Relaxed structures from a DFT study of anatase TiO2 with 2 N for O and 1 O vacancy in 16 formula units; lowest arrangement found, stress-free

They can include metastable forms, forms that only their symmetry keeps from distorting, and reference structures, such as a clean host or a free molecule. Many lattices were held, and may come from another functional. Learned potentials proposed many of the starting structures, and made any amorphous part.

A crystal, started in the anatase structure (Ti16N2O29), relaxed in PBEsol with the lattice free:
{"group": "Pm", "cell": {"a": 7.591, "b": 7.495, "c": 9.712, "beta": 90.27}, "sites": [["N", "1b", 0.0121, 0.5, 0.8132], ["N", "1b", 0.741, 0.5, 0.954], ["O", "1a", 0.2453, 0, 0.9553], ["O", "1a", 0.2525, 0, 0.5399], ["O", "1a", 0.4941, 0, 0.798], ["O", "1a", 0.5013, 0, 0.2111], ["O", "1a", 0.7453, 0, 0.9603], ["O", "1a", 0.7468, 0, 0.5497], ["O", "1a", 0.9864, 0, 0.2068], ["O", "1a", 0.9936, 0, 0.7966], ["O", "1b", 0.2436, 0.5, 0.5327], ["O", "1b", 0.4139, 0.5, 0.8464], ["O", "1b", 0.4934, 0.5, 0.217], ["O", "1b", 0.7589, 0.5, 0.5445], ["O", "1b", 0.992, 0.5, 0.2165], ["O", "2c", 0.0112, 0.2512, 0.0488], ["O", "2c", 0.2417, 0.2454, 0.6991], ["O", "2c", 0.2451, 0.2437, 0.2948], ["O", "2c", 0.4846, 0.2485, 0.0519], ["O", "2c", 0.4977, 0.2512, 0.4594], ["O", "2c", 0.738, 0.2524, 0.7096], ["O", "2c", 0.7454, 0.2504, 0.2972], ["O", "2c", 0.9955, 0.2431, 0.4579], ["Ti", "1a", 0.2442, 0, 0.7516], ["Ti", "1a", 0.4947, 0, 0.0025], ["Ti", "1a", 0.7432, 0, 0.7544], ["Ti", "1a", 0.9979, 0, 0.0015], ["Ti", "1b", 0.2309, 0.5, 0.7286], ["Ti", "1b", 0.5152, 0.5, 0.0147], ["Ti", "1b", 0.7806, 0.5, 0.7549], ["Ti", "1b", 0.9685, 0.5, 0.009], ["Ti", "2c", 0.2456, 0.2442, 0.4952], ["Ti", "2c", 0.4968, 0.2476, 0.2566], ["Ti", "2c", 0.746, 0.2507, 0.5027], ["Ti", "2c", 0.9944, 0.2488, 0.2547]]}

A crystal, started in the anatase structure (Ti16N2O29), relaxed in r2SCAN+rVV10 with the lattice free:
{"group": "Pm", "cell": {"a": 7.579, "b": 7.51, "c": 9.69, "beta": 90.14}, "sites": [["N", "1b", 0.0136, 0.5, 0.8135], ["N", "1b", 0.7427, 0.5, 0.9585], ["O", "1a", 0.2445, 0, 0.9555], ["O", "1a", 0.2516, 0, 0.5398], ["O", "1a", 0.4942, 0, 0.7977], ["O", "1a", 0.5036, 0, 0.2103], ["O", "1a", 0.744, 0, 0.5495], ["O", "1a", 0.7449, 0, 0.9614], ["O", "1a", 0.9844, 0, 0.2077], ["O", "1a", 0.9933, 0, 0.7962], ["O", "1b", 0.2411, 0.5, 0.5328], ["O", "1b", 0.4304, 0.5, 0.8357], ["O", "1b", 0.4912, 0.5, 0.2159], ["O", "1b", 0.7575, 0.5, 0.5454], ["O", "1b", 0.9956, 0.5, 0.2179], ["O", "2c", 0.0129, 0.251, 0.0491], ["O", "2c", 0.243, 0.2454, 0.6999], ["O", "2c", 0.245, 0.2413, 0.295], ["O", "2c", 0.4801, 0.2495, 0.0502], ["O", "2c", 0.4968, 0.2522, 0.4595], ["O", "2c", 0.7386, 0.2526, 0.7106], ["O", "2c", 0.7448, 0.2526, 0.2965], ["O", "2c", 0.9945, 0.2425, 0.4589], ["Ti", "1a", 0.2443, 0, 0.7518], ["Ti", "1a", 0.4936, 0, 0.0027], ["Ti", "1a", 0.7434, 0, 0.754], ["Ti", "1a", 0.9971, 0, 0.0025], ["Ti", "1b", 0.2344, 0.5, 0.7284], ["Ti", "1b", 0.5142, 0.5, 0.0117], ["Ti", "1b", 0.7785, 0.5, 0.7571], ["Ti", "1b", 0.9714, 0.5, 0.0098], ["Ti", "2c", 0.2448, 0.2437, 0.4959], ["Ti", "2c", 0.4961, 0.2484, 0.2554], ["Ti", "2c", 0.7446, 0.2514, 0.5035], ["Ti", "2c", 0.994, 0.2488, 0.255]]}

A crystal, started in the anatase structure (Ti16N2O29), relaxed in LDA with the lattice free:
{"group": "Pm", "cell": {"a": 7.502, "b": 7.45, "c": 9.604, "beta": 90.08}, "sites": [["N", "1b", 0.0133, 0.5, 0.8131], ["N", "1b", 0.7439, 0.5, 0.9613], ["O", "1a", 0.2444, 0, 0.956], ["O", "1a", 0.2498, 0, 0.5408], ["O", "1a", 0.4941, 0, 0.7974], ["O", "1a", 0.5054, 0, 0.2094], ["O", "1a", 0.7443, 0, 0.5495], ["O", "1a", 0.7447, 0, 0.9615], ["O", "1a", 0.982, 0, 0.2078], ["O", "1a", 0.9936, 0, 0.7963], ["O", "1b", 0.2408, 0.5, 0.5326], ["O", "1b", 0.44, 0.5, 0.8301], ["O", "1b", 0.4901, 0.5, 0.2155], ["O", "1b", 0.7553, 0.5, 0.547], ["O", "1b", 0.997, 0.5, 0.218], ["O", "2c", 0.0142, 0.2509, 0.0491], ["O", "2c", 0.2436, 0.2459, 0.7007], ["O", "2c", 0.2448, 0.24, 0.2947], ["O", "2c", 0.4781, 0.25, 0.0493], ["O", "2c", 0.4962, 0.2516, 0.4596], ["O", "2c", 0.7389, 0.2523, 0.7113], ["O", "2c", 0.7444, 0.254, 0.2967], ["O", "2c", 0.9939, 0.2435, 0.4592], ["Ti", "1a", 0.2442, 0, 0.7517], ["Ti", "1a", 0.4932, 0, 0.0028], ["Ti", "1a", 0.7435, 0, 0.7542], ["Ti", "1a", 0.9969, 0, 0.0028], ["Ti", "1b", 0.2363, 0.5, 0.7278], ["Ti", "1b", 0.5135, 0.5, 0.0105], ["Ti", "1b", 0.7746, 0.5, 0.7588], ["Ti", "1b", 0.9742, 0.5, 0.0097], ["Ti", "2c", 0.2444, 0.2438, 0.496], ["Ti", "2c", 0.4959, 0.2487, 0.2548], ["Ti", "2c", 0.7444, 0.2515, 0.5042], ["Ti", "2c", 0.9935, 0.249, 0.2546]]}
